Relaxed structures: Cu on InGaAs2(110)

The contact is strained to fit the semiconductor's face, in one or more orientations, and the learned potential PET-MAD chose the terminations. DFT then relaxed each cell, with the semiconductor's middle held.

A periodic cell with two interfaces (As34Cu77Ga17In16), relaxed in r2SCAN:
144
Lattice="4.1541 5.9201 0 -8.3083 5.9201 0 -0.7507 -2.141 35.0917" pbc="T T T"
Ga 0 0 1.038
Ga -4.154 5.92 1.038
Ga 0 5.92 1.038
As -6.231 7.283 1.038
As -2.077 7.283 1.038
As 2.077 7.283 1.038
In -2.077 2.96 3.116
In 2.077 2.96 3.116
As -4.154 4.557 3.116
As 0 4.557 3.116
In -2.077 8.88 3.116
As -4.154 10.478 3.116
Ga 0 0 5.193
As -2.077 1.363 5.193
Ga -4.154 5.92 5.193
Ga 0 5.92 5.193
As -6.231 7.283 5.193
As -2.077 7.283 5.193
As -0.027 4.481 7.201
As -4.168 4.578 7.214
As -4.11 10.383 7.168
In -2.129 2.932 7.32
In 2.08 2.926 7.336
In -2.025 8.792 7.379
Ga 0.128 -0.069 9.159
Ga -4.142 6.075 9.162
As -2.088 1.136 9.33
Ga -0.081 5.787 9.265
As -2.032 7.342 9.614
As -6.25 7.367 9.553
Cu -2.266 2.958 10.763
As -4.438 4.226 10.804
As -0.21 4.213 11.28
In 3.613 4.924 11.553
Cu 1.506 2.274 11.738
Cu -0.64 7.906 11.736
Cu -4.802 6.597 11.817
Cu 1.507 6.606 11.8
Cu -2.522 9.443 11.808
Cu -2.518 5.099 11.929
Cu -0.609 1.446 13.051
Cu 1.489 4.378 13.067
Cu -6.827 5.914 13.102
Cu -0.548 5.873 13.119
Cu -2.685 7.292 13.104
Cu -4.704 8.738 13.109
Cu -2.755 2.86 13.159
Cu -4.751 4.435 13.173
Cu 1.477 2.165 14.296
Cu -0.627 3.629 14.316
Cu 3.554 5.129 14.321
Cu 1.495 6.603 14.32
Cu -0.641 8.067 14.319
Cu -2.687 9.568 14.327
Cu -2.666 5.123 14.407
Cu -4.748 6.607 14.373
Cu -0.584 1.438 15.591
Cu -2.686 2.897 15.606
Cu -4.764 4.369 15.635
Cu 1.463 4.386 15.573
Cu -6.826 5.855 15.615
Cu -0.589 5.861 15.611
Cu -2.685 7.352 15.637
Cu -4.767 8.836 15.625
Cu -2.663 0.681 16.843
Cu -4.755 2.161 16.85
Cu -0.606 -0.79 16.859
Cu 1.477 2.173 16.854
Cu -6.854 3.646 16.884
Cu -0.593 3.648 16.852
Cu -2.676 5.122 16.884
Cu -4.767 6.614 16.882
Cu -0.59 1.426 18.121
Cu -2.673 2.896 18.093
Cu -4.773 4.394 18.135
Cu 1.488 4.383 18.109
Cu -6.838 5.879 18.137
Cu -0.592 5.872 18.1
Cu -2.685 7.354 18.127
Cu -4.769 8.825 18.16
Cu -4.767 2.174 19.346
Cu -0.595 -0.799 19.412
Cu -2.663 0.678 19.356
Cu 1.464 2.181 19.425
Cu -6.847 3.671 19.419
Cu -0.583 3.652 19.355
Cu -2.68 5.141 19.367
Cu -4.762 6.602 19.43
Cu -0.616 1.426 20.641
Cu -2.682 2.923 20.558
Cu -0.586 5.869 20.589
Cu -2.709 7.38 20.627
Cu -4.76 4.376 20.683
Cu 1.493 4.397 20.667
Cu -6.824 5.896 20.658
Cu -4.776 8.818 20.701
Cu -4.77 2.161 21.831
Cu -0.591 3.61 21.821
Cu -2.697 5.158 21.784
Cu -2.697 0.738 21.877
Cu -0.587 -0.769 21.969
Cu 1.454 2.188 22.044
Cu -6.842 3.658 21.965
Cu -4.782 6.589 22.03
Cu -2.726 2.905 23.03
Cu -0.574 5.907 23.095
Cu -2.64 7.414 23.117
Cu -0.714 1.379 23.221
Cu 1.505 4.563 23.197
As -6.834 5.835 23.258
Ga -4.768 8.92 23.322
Cu -4.933 4.07 23.517
As -2.797 5.154 24.149
Ga -0.528 3.741 24.261
In -2.99 0.604 25.203
As -4.84 2.592 25.55
In -6.912 6.725 25.825
As -4.93 8.438 25.785
As -0.853 2.152 26.041
In -2.759 7.024 26.078
As 1.294 5.257 27.678
Ga -4.859 3.71 27.771
As -6.95 5.078 27.839
Ga -0.698 3.823 27.903
As -2.803 5.128 27.868
Ga -4.977 9.787 27.862
In -2.828 0.819 29.899
As -4.905 2.416 29.899
As -0.751 2.416 29.899
In -6.982 6.739 29.899
In -2.828 6.739 29.899
As -4.905 8.336 29.899
Ga -4.905 3.779 31.976
Ga -0.751 3.779 31.976
As -6.982 5.142 31.976
As -2.828 5.142 31.976
As 1.326 5.142 31.976
Ga -4.905 9.699 31.976
In -2.828 0.819 34.053
As -4.905 2.416 34.053
As -0.751 2.416 34.053
In -6.982 6.739 34.053
In -2.828 6.739 34.053
As -4.905 8.336 34.053

A periodic cell with two interfaces (As52Cu109Ga24In28), relaxed in r2SCAN:
213
Lattice="8.3083 0 0 0 11.8402 0 -0.0419 4.1884 39.6594" pbc="T T T"
As 2.077 1.363 1.038
As 6.231 1.363 1.038
Ga 0 5.92 1.038
Ga 4.154 5.92 1.038
As 2.077 7.283 1.038
As 6.231 7.283 1.038
Ga 0 11.84 1.038
Ga 4.154 11.84 1.038
In 2.077 2.96 3.116
In 6.231 2.96 3.116
As 0 4.557 3.116
As 4.154 4.557 3.116
In 2.077 8.88 3.116
In 6.231 8.88 3.116
As 0 10.477 3.116
As 4.154 10.477 3.116
As 2.077 1.363 5.193
As 6.231 1.363 5.193
Ga 0 5.92 5.193
Ga 4.154 5.92 5.193
As 2.077 7.283 5.193
As 6.231 7.283 5.193
Ga 0 11.84 5.193
Ga 4.154 11.84 5.193
In 6.236 3.04 7.208
As 4.097 4.515 7.199
As 0.012 10.403 7.176
As 4.172 10.472 7.249
As 0.017 4.585 7.301
In 2.112 8.873 7.263
In 6.214 8.856 7.312
In 2.047 2.874 7.397
As 6.365 1.33 9.163
Ga 4.208 5.856 9.242
Ga 0.06 11.706 9.237
Ga 8.204 6.07 9.292
As 2.095 7.25 9.31
Ga 4.257 11.859 9.289
As 2.112 1.246 9.528
As 6.099 7.391 9.497
As 4.395 4.287 11.153
As 7.829 10.263 11.19
In 6.38 2.336 11.542
In 1.703 8.655 11.48
As 4.864 10.903 11.598
As 0.015 5.299 11.696
Cu 2.176 4.338 11.87
In 5.437 8.144 12.127
In 2.285 1.718 12.24
Cu 6.282 4.572 12.904
Cu 7.002 11.787 12.924
Cu 0.193 3.255 13.012
Cu 7.854 7.477 13.017
Cu 1.017 10.873 12.976
Cu 4.039 5.56 13.098
Cu 1.767 6.491 13.089
Cu 3.348 9.799 13.069
Cu 4.718 12.802 13.103
Cu 6.614 2.178 14.229
Cu 4.369 3.236 14.209
Cu 0.568 12.966 14.249
Cu 2.121 4.339 14.348
Cu 5.92 6.605 14.318
Cu 3.64 7.636 14.293
Cu 1.401 8.676 14.274
Cu 7.404 9.652 14.268
Cu 2.837 11.876 14.325
Cu 8.149 5.406 14.375
Cu 5.17 10.771 14.398
Cu 2.487 2.203 15.517
Cu 6.242 4.35 15.495
Cu 4.018 5.431 15.549
Cu 0.973 10.809 15.533
Cu 7.034 11.876 15.53
Cu 0.205 3.249 15.564
Cu 1.758 6.51 15.587
Cu 7.821 7.602 15.58
Cu 5.522 8.676 15.598
Cu 3.248 9.749 15.596
Cu 4.748 12.977 15.585
Cu 6.644 2.203 16.814
Cu 4.373 3.286 16.804
Cu 2.113 4.342 16.834
Cu 8.154 5.417 16.837
Cu 5.904 6.505 16.832
Cu 3.638 7.587 16.833
Cu 1.373 8.671 16.849
Cu 7.406 9.753 16.835
Cu 2.863 11.909 16.839
Cu 0.611 12.963 16.816
Cu 5.136 10.829 16.861
Cu 2.491 2.212 18.088
Cu 0.226 3.276 18.11
Cu 6.264 4.346 18.081
Cu 4.003 5.431 18.093
Cu 1.74 6.505 18.099
Cu 7.785 7.588 18.107
Cu 5.525 8.666 18.111
Cu 3.25 9.745 18.106
Cu 0.981 10.812 18.088
Cu 7.032 11.912 18.093
Cu 4.763 12.99 18.108
Cu 6.655 2.212 19.38
Cu 4.379 3.288 19.365
Cu 2.117 4.364 19.378
Cu 8.155 5.44 19.362
Cu 5.892 6.51 19.359
Cu 3.626 7.582 19.35
Cu 1.355 8.646 19.379
Cu 7.406 9.745 19.377
Cu 5.147 10.836 19.36
Cu 2.875 11.905 19.358
Cu 0.609 12.966 19.362
Cu 2.496 2.213 20.626
Cu 0.232 3.288 20.633
Cu 6.272 4.368 20.625
Cu 4.008 5.442 20.636
Cu 1.738 6.507 20.647
Cu 5.505 8.666 20.629
Cu 3.242 9.739 20.593
Cu 0.985 10.805 20.623
Cu 7.032 11.896 20.642
Cu 4.775 12.995 20.645
Cu 7.771 7.593 20.656
Cu 4.381 3.315 21.917
Cu 2.131 4.353 21.946
Cu 8.181 5.442 21.896
Cu 5.891 6.527 21.897
Cu 3.621 7.577 21.872
Cu 1.333 8.655 21.937
Cu 5.146 10.822 21.863
Cu 2.897 11.897 21.87
Cu 0.597 12.96 21.89
Cu 6.636 14.066 21.947
Cu 7.392 9.731 21.95
Cu 3.252 9.696 23.041
Cu 0.23 3.239 23.119
Cu 6.265 4.445 23.142
Cu 0.957 10.842 23.138
Cu 4.002 5.503 23.225
Cu 1.753 6.532 23.241
Cu 7.797 7.536 23.249
Cu 5.558 8.613 23.158
Cu 6.98 11.931 23.2
Cu 4.766 12.99 23.211
Cu 2.491 13.993 23.187
Cu 5.115 10.725 24.317
Cu 2.869 11.763 24.344
Cu 4.365 3.387 24.354
Cu 8.174 5.294 24.426
Cu 3.707 7.629 24.446
Cu 2.103 4.311 24.473
Cu 1.44 8.786 24.49
Cu 7.426 9.795 24.48
Cu 0.527 12.941 24.476
Cu 6.644 14.305 24.573
In 5.982 6.59 25.238
As 3.559 9.645 25.75
Cu 1.122 10.83 25.846
As 0.257 3.272 25.901
In 6.659 12.081 25.927
In 1.759 6.619 25.968
In 2.367 13.398 26.312
As 8.111 8.566 26.399
As 4.774 14.381 26.478
As 6.23 5.721 27.975
Ga 8.254 4.285 28.23
Ga 4.013 10.182 28.237
Ga 4.343 4.173 28.28
As 2.161 5.452 28.253
As 1.922 11.53 28.268
Ga 8.241 9.968 28.43
As 6.204 11.345 28.368
In 6.19 7.15 30.191
In 2.099 7.095 30.305
As 4.112 8.752 30.273
In 6.184 13.095 30.319
In 1.993 13.161 30.339
As 8.219 14.733 30.293
As 4.125 14.689 30.362
As 0.011 8.65 30.46
As 6.172 5.591 32.341
Ga 4.126 4.196 32.42
Ga 8.24 4.217 32.398
As 2.043 5.532 32.402
Ga -0.025 10.117 32.427
Ga 4.121 10.106 32.375
As 2.044 11.488 32.374
As 6.202 11.47 32.383
In 2.035 7.148 34.467
In 6.189 7.148 34.467
As 4.112 8.746 34.467
As 8.266 8.746 34.467
In 2.035 13.068 34.467
In 6.189 13.068 34.467
As 4.112 14.666 34.467
As 8.266 14.666 34.467
Ga 4.112 4.188 36.544
Ga 8.266 4.188 36.544
As 2.035 5.551 36.544
As 6.189 5.551 36.544
Ga 4.112 10.108 36.544
Ga 8.266 10.108 36.544
As 2.035 11.471 36.544
As 6.189 11.471 36.544
In 2.035 7.148 38.621
In 6.189 7.148 38.621
As 4.112 8.746 38.621
As 8.266 8.746 38.621
In 2.035 13.068 38.621
In 6.189 13.068 38.621
As 4.112 14.666 38.621
As 8.266 14.666 38.621

A periodic cell with two interfaces (As39Cu84Ga18In21), relaxed in r2SCAN:
162
Lattice="4.1541 5.9201 0 -8.3083 5.9201 0 -3.9825 -0.1779 40.2636" pbc="T T T"
Ga -8.308 5.92 1.038
Ga -4.154 5.92 1.038
Ga 0 5.92 1.038
As -6.231 7.283 1.038
As -2.077 7.283 1.038
As 2.077 7.283 1.038
In -2.077 2.96 3.116
As -4.154 4.557 3.116
As 0 4.557 3.116
In -6.231 8.88 3.116
In -2.077 8.88 3.116
As -4.154 10.477 3.116
As -2.077 1.363 5.193
Ga -8.308 5.92 5.193
Ga -4.154 5.92 5.193
Ga 0 5.92 5.193
As -6.231 7.283 5.193
As -2.077 7.283 5.193
As -4.109 4.55 7.23
As -4.197 10.392 7.169
In -2.043 2.946 7.296
As -0.003 4.594 7.277
In -6.295 8.84 7.324
In -2.054 8.906 7.263
Ga -8.413 5.801 9.208
Ga -4.08 5.883 9.305
Ga 0.01 6.032 9.305
As -6.272 7.06 9.303
As -2.023 1.413 9.442
As -2.077 7.405 9.389
As -4.606 10.1 11.147
Cu -2.121 2.821 11.319
As -3.822 4.562 11.368
In -0.247 4.817 11.652
In -2.01 8.815 11.68
In -6.434 7.478 11.863
Cu -0.8 0.518 12.08
Cu -3.079 6.18 13.095
Cu -6.078 9.751 13.12
Cu -0.122 2.727 13.203
Cu -5.375 5.286 13.165
Cu -0.78 6.98 13.301
Cu -3.615 10.427 13.261
As -2.595 1.773 13.38
Cu -2.046 4.15 14.163
Cu -5.006 7.567 14.213
Cu -4.452 3.286 14.346
Cu 0.314 4.976 14.322
Cu -7.337 6.673 14.287
Cu -2.646 8.334 14.281
Cu -5.584 11.752 14.42
Cu -1.053 2.118 15.447
Cu -6.398 4.618 15.389
Cu -4.05 5.495 15.354
Cu -1.725 6.277 15.426
Cu -6.976 8.893 15.357
Cu -4.625 9.701 15.403
Cu 0.644 7.134 15.551
Cu -3.036 3.484 16.467
Cu -0.664 4.298 16.495
Cu -8.351 5.982 16.502
Cu -5.994 6.842 16.459
Cu -3.652 7.675 16.451
Cu -1.285 8.503 16.515
Cu 1.711 5.114 16.552
Cu -2.064 1.408 17.619
Cu -5.032 4.79 17.567
Cu -2.684 5.641 17.61
Cu -0.318 6.449 17.648
Cu -7.974 8.177 17.566
Cu -5.607 8.999 17.597
Cu -3.248 9.853 17.597
Cu -4.03 2.743 18.653
Cu -1.654 3.604 18.66
Cu 0.712 4.419 18.705
Cu -9.357 5.278 18.673
Cu -6.982 6.132 18.651
Cu -4.62 6.969 18.672
Cu -2.264 7.817 18.676
Cu -6.017 4.091 19.76
Cu -3.652 4.91 19.788
Cu -1.291 5.748 19.819
Cu 1.092 6.61 19.783
Cu -8.973 7.47 19.765
Cu -6.613 8.305 19.777
Cu -4.233 9.146 19.786
Cu -5.033 2.045 20.828
Cu -2.627 2.875 20.836
Cu -7.981 5.428 20.839
Cu -5.621 6.285 20.847
Cu -6.202 10.494 20.833
Cu -0.283 3.723 20.901
Cu -3.229 7.095 20.852
Cu -1.671 0.815 21.939
Cu -7.024 3.367 21.951
Cu -4.653 4.223 21.955
Cu -2.276 5.017 22.027
Cu 0.098 5.916 21.982
Cu -7.613 7.61 21.977
Cu -5.23 8.461 21.962
Cu -3.669 2.215 22.968
Cu -8.96 4.734 23.044
Cu -6.588 5.55 23.009
Cu -4.217 6.417 23.005
Cu -1.87 7.235 23.026
Cu -7.155 9.838 23.026
Cu -1.287 2.961 23.111
Cu -2.654 0.292 24.15
Cu -5.666 3.47 24.114
Cu -6.225 7.721 24.089
Cu -3.294 4.302 24.205
Cu -0.935 5.145 24.153
Cu -8.597 6.902 24.182
Cu -3.887 8.58 24.192
Cu -4.608 1.43 25.121
Cu -7.512 4.943 25.153
Cu -5.157 5.735 25.159
Cu -2.831 6.534 25.198
Cu -8.058 9.075 25.178
Cu -5.804 10.224 25.284
In -2.052 2.295 26.09
As 0.379 5.284 26.254
In -6.006 7.899 26.606
In -6.197 2.796 26.727
As -3.912 4.355 26.739
As -8.43 4.116 27.159
As -1.849 1.335 28.692
Ga 0.245 5.896 28.771
As -1.916 7.111 28.837
Ga -3.929 5.644 28.905
Ga -8.259 5.71 29.009
As -6.091 6.906 28.968
As -8.105 10.357 30.824
In -6.071 2.775 30.924
In -1.858 2.82 30.856
In -6.088 8.689 30.906
As -8.168 4.344 31.032
As -3.971 4.342 30.981
Ga -3.982 5.748 33.014
Ga 0.193 5.742 32.968
Ga -8.147 5.752 33.041
As -10.198 7.135 32.953
As -6.07 7.102 32.995
As -1.896 7.095 32.996
In -6.06 2.782 35.071
In -1.905 2.782 35.071
As -8.137 4.379 35.071
As -3.982 4.379 35.071
In -6.06 8.702 35.071
As -8.137 10.3 35.071
Ga -8.137 5.742 37.148
Ga -3.982 5.742 37.148
Ga 0.172 5.742 37.148
As -10.214 7.105 37.148
As -6.06 7.105 37.148
As -1.905 7.105 37.148
In -6.06 2.782 39.225
In -1.905 2.782 39.225
As -8.137 4.379 39.225
As -3.982 4.379 39.225
In -6.06 8.702 39.225
As -8.137 10.3 39.225

A periodic cell with two interfaces (As52Cu121Ga24In28), relaxed in r2SCAN:
225
Lattice="-8.3083 0 0 -4.1541 -11.8402 0 -2.6139 -4.751 41.4114" pbc="T T T"
Ga -12.462 -11.84 1.038
Ga -8.308 -11.84 1.038
As -10.385 -10.477 1.038
As -6.231 -10.477 1.038
Ga -8.308 -5.92 1.038
Ga -4.154 -5.92 1.038
As -6.231 -4.557 1.038
As -2.077 -4.557 1.038
In -10.385 -8.88 3.116
In -6.231 -8.88 3.116
As -8.308 -7.283 3.116
As -4.154 -7.283 3.116
In -6.231 -2.96 3.116
In -2.077 -2.96 3.116
As -8.308 -1.363 3.116
As -4.154 -1.363 3.116
Ga -12.462 -11.84 5.193
Ga -8.308 -11.84 5.193
As -10.385 -10.478 5.193
As -6.231 -10.478 5.193
Ga -8.308 -5.92 5.193
Ga -4.154 -5.92 5.193
As -6.231 -4.557 5.193
As -2.077 -4.557 5.193
In -10.373 -8.828 7.22
As -4.191 -7.335 7.207
In -6.227 -2.916 7.245
As -8.329 -1.364 7.25
As -8.277 -7.289 7.279
In -2.099 -2.965 7.272
As -4.138 -1.346 7.269
In -6.242 -8.974 7.391
As -10.352 -10.499 9.205
As -6.236 -4.608 9.242
Ga -12.515 -11.771 9.264
Ga -8.219 -11.746 9.292
Ga -4.238 -6.057 9.297
Ga -8.318 -5.948 9.379
As -2.149 -4.64 9.354
As -6.198 -10.363 9.656
In -2.2 -2.694 11.221
In -10.227 -9.007 11.3
As -8.224 -1.368 11.29
As -4.273 -7.515 11.356
As -8.556 -12.889 11.495
In -6.263 -3.301 11.46
As -8.155 -6.871 11.708
Cu -3.056 -5.248 11.687
In -5.819 -10.014 12.63
Cu -6.242 -7.441 13.134
Cu -8.263 -10.958 13.242
Cu -10.66 -11.466 13.339
Cu -7.242 -5.145 13.319
Cu -4.692 -12.262 13.402
Cu -8.824 -8.491 13.372
Cu -9.684 -6.007 13.388
Cu -4.756 -4.398 13.434
Cu -8.148 -2.835 13.419
Cu -7.13 -13.154 13.463
Cu -11.483 -9.152 13.524
Cu -3.846 -6.671 13.512
Cu -5.537 -1.957 13.536
Cu -2.28 -3.738 13.575
Cu -7.203 -9.191 15.032
Cu -6.395 -11.511 15.128
Cu -9.724 -9.967 15.12
Cu -4.811 -8.346 15.127
Cu -8.013 -6.817 15.111
Cu -6.431 -3.631 15.137
Cu -11.386 -13.069 15.194
Cu -8.892 -12.3 15.243
Cu -12.264 -10.731 15.202
Cu -10.513 -7.577 15.181
Cu -5.618 -6.001 15.17
Cu -8.867 -4.442 15.203
Cu -3.908 -2.844 15.248
Cu -1.398 -2.039 15.2
Cu -3.079 -5.231 15.276
Cu -10.554 -11.5 16.949
Cu -8.038 -10.711 16.909
Cu -5.594 -9.937 16.932
Cu -11.402 -9.155 16.906
Cu -8.879 -8.382 16.897
Cu -6.431 -7.615 16.916
Cu -3.942 -6.82 16.937
Cu -9.696 -6.012 16.936
Cu -7.234 -5.223 16.935
Cu -4.776 -4.432 16.944
Cu -8.055 -2.835 16.944
Cu -5.594 -2.065 16.95
Cu -7.218 -13.085 16.955
Cu -4.748 -12.302 16.952
Cu -2.228 -3.625 16.971
Cu -5.567 -13.884 18.704
Cu -11.393 -13.086 18.692
Cu -8.896 -12.308 18.679
Cu -6.407 -11.514 18.704
Cu -12.222 -10.723 18.704
Cu -9.723 -9.931 18.678
Cu -7.244 -9.165 18.717
Cu -4.753 -8.379 18.698
Cu -10.562 -7.583 18.677
Cu -8.07 -6.805 18.685
Cu -5.59 -6.027 18.691
Cu -3.087 -5.225 18.672
Cu -8.888 -4.422 18.703
Cu -6.414 -3.642 18.703
Cu -3.915 -2.843 18.692
Cu -9.734 -13.891 20.437
Cu -7.248 -13.109 20.45
Cu -11.38 -9.147 20.445
Cu -9.735 -6.005 20.439
Cu -4.742 -4.432 20.425
Cu -2.259 -3.633 20.439
Cu -8.063 -2.833 20.446
Cu -13.057 -12.307 20.457
Cu -10.557 -11.519 20.452
Cu -8.093 -10.742 20.455
Cu -5.577 -9.94 20.462
Cu -8.906 -8.364 20.463
Cu -6.418 -7.588 20.459
Cu -3.914 -6.801 20.455
Cu -7.247 -5.224 20.457
Cu -5.582 -13.895 22.21
Cu -11.404 -13.102 22.21
Cu -8.929 -12.325 22.213
Cu -6.43 -11.521 22.179
Cu -12.213 -10.728 22.206
Cu -9.743 -9.941 22.221
Cu -7.265 -9.159 22.225
Cu -4.743 -8.373 22.217
Cu -10.554 -7.571 22.233
Cu -8.084 -6.788 22.228
Cu -5.576 -6.004 22.19
Cu -3.079 -5.221 22.184
Cu -8.896 -4.412 22.192
Cu -6.404 -3.637 22.191
Cu -3.938 -2.846 22.201
Cu -7.266 -13.057 23.93
Cu -6.414 -7.57 23.939
Cu -2.285 -3.658 23.928
Cu -9.792 -13.925 23.991
Cu -13.053 -12.294 23.957
Cu -10.57 -11.534 23.999
Cu -8.116 -10.717 23.981
Cu -5.617 -9.989 23.951
Cu -11.392 -9.176 23.986
Cu -8.943 -8.362 24.046
Cu -3.893 -6.777 23.979
Cu -9.709 -5.956 23.995
Cu -7.212 -5.171 23.98
Cu -4.755 -4.459 23.955
Cu -8.063 -2.859 23.978
Cu -8.102 -14.704 25.584
Cu -5.684 -13.905 25.58
Cu -4.79 -8.462 25.621
Cu -8.897 -12.274 25.731
Cu -6.444 -11.476 25.735
Cu -8.047 -6.706 25.673
Cu -5.471 -6.021 25.723
Cu -11.428 -13.206 25.753
Cu -12.223 -10.764 25.791
Cu -7.281 -9.122 25.757
Cu -10.656 -7.579 25.763
Cu -2.998 -5.115 25.793
Cu -8.861 -4.305 25.834
Cu -9.762 -9.932 25.875
Cu -6.351 -3.705 25.933
Cu -5.621 -9.94 27.472
As -10.756 -11.634 27.59
As -6.955 -5.688 27.675
In -8.967 -13.828 27.826
In -8.843 -8.023 27.752
In -12.815 -13.86 27.856
As -10.839 -6.104 27.93
As -6.678 -12.198 28.013
In -4.815 -7.412 27.991
Ga -10.919 -10.652 29.906
As -4.741 -9.328 29.907
As -8.858 -15.259 30.002
Ga -6.787 -10.764 30.032
As -8.812 -9.33 30.001
Ga -6.788 -4.764 30.014
Ga -2.581 -4.748 29.997
As -12.967 -15.217 30.065
As -10.923 -11.996 32.024
In -4.692 -7.724 32.032
In -12.989 -13.593 32.105
In -8.865 -13.621 32.056
As -6.777 -12.045 32.132
In -8.853 -7.702 32.056
As -10.93 -6.111 32.07
As -6.763 -6.135 32.069
As -12.995 -15.236 34.147
As -8.852 -15.225 34.135
Ga -10.916 -10.672 34.134
As -8.848 -9.3 34.138
As -4.686 -9.308 34.128
Ga -6.763 -4.758 34.142
Ga -2.619 -4.752 34.146
Ga -6.772 -10.658 34.165
In -12.999 -13.631 36.219
In -8.845 -13.631 36.219
As -10.922 -12.034 36.219
As -6.768 -12.034 36.219
In -8.845 -7.711 36.219
In -4.691 -7.711 36.219
As -10.922 -6.114 36.219
As -6.768 -6.114 36.219
As -12.999 -15.229 38.296
As -8.845 -15.229 38.296
Ga -10.922 -10.671 38.296
Ga -6.768 -10.671 38.296
As -8.845 -9.308 38.296
As -4.691 -9.308 38.296
Ga -6.768 -4.751 38.296
Ga -2.614 -4.751 38.296
In -12.999 -13.631 40.373
In -8.845 -13.631 40.373
As -10.922 -12.034 40.373
As -6.768 -12.034 40.373
In -8.845 -7.711 40.373
In -4.691 -7.711 40.373
As -10.922 -6.114 40.373
As -6.768 -6.114 40.373
